Triclinic Ba2SbAs3Bi2 from first principles

This crystal was modelled from BaAs2P (C2/m; itself a constructed crystal) by replacing P by Bi, then replacing 25% of the As by Sb in an ordered pattern.

How was it computed?
r2SCAN: meta-GGA DFT (our DFT code), gave the structure
HSE06: hybrid DFT (VASP), at the r2SCAN geometry
PBEsol: plane-wave DFT (our DFT code), relaxed for itself

Computing times, on virtual CPUs of a shared AMD EPYC server
Method | k-points | One run
r2SCAN (our DFT code) | 6×6×8 | 3.2 min on 2 CPUs
PBEsol (our DFT code) | 6×6×8 | 4.1 min on 1 CPU
TASK (VASP) | 6×6×8 | not given
HSE06 (VASP) | 3×3×5 | not given
One run is the wall time to compute the 8-atom cell from scratch, at fixed geometry with those k-points, plus any analysis of its bands, orbitals and charges, which differs between methods.

Spin-orbit coupling is left out of the properties listed below, though the crystal holds Bi and Sb.

Where are the atoms?
data_Ba2SbAs3Bi2
_symmetry_space_group_name_H-M 'P1'
_symmetry_Int_Tables_number 1
_cell_length_a 5.259
_cell_length_b 7.635
_cell_length_c 7.853
_cell_angle_alpha 66.58
_cell_angle_beta 71.19
_cell_angle_gamma 71.77
loop_
_atom_site_label
_atom_site_fract_x
_atom_site_fract_y
_atom_site_fract_z
Bi1 0.0246 0.4019 0.365
Bi2 0.9595 0.6192 0.6206
Sb1 0.3218 0.3137 0.8521
As1 0.6737 0.6865 0.1526
As2 0.724 0.1365 0.6337
As3 0.2993 0.8547 0.3517
Ba1 0.7222 0.1455 0.1933
Ba2 0.2748 0.842 0.831

What does the calculation predict?
Band gap (eV): r2SCAN gives 0.21, HSE06 gives 0.46, PBEsol gives 0.00
Formation energy (eV/atom): r2SCAN gives −0.640, PBEsol gives −0.502
Volume per atom (Å³): r2SCAN gives 33.45, PBEsol gives 31.28

What is known of its stability?
At 0 K, r2SCAN finds no imaginary vibration at the zone centre. Its r2SCAN energy of mixing from BaAs2Bi and BaSb2Bi in the C2/m structure is +4 meV/atom.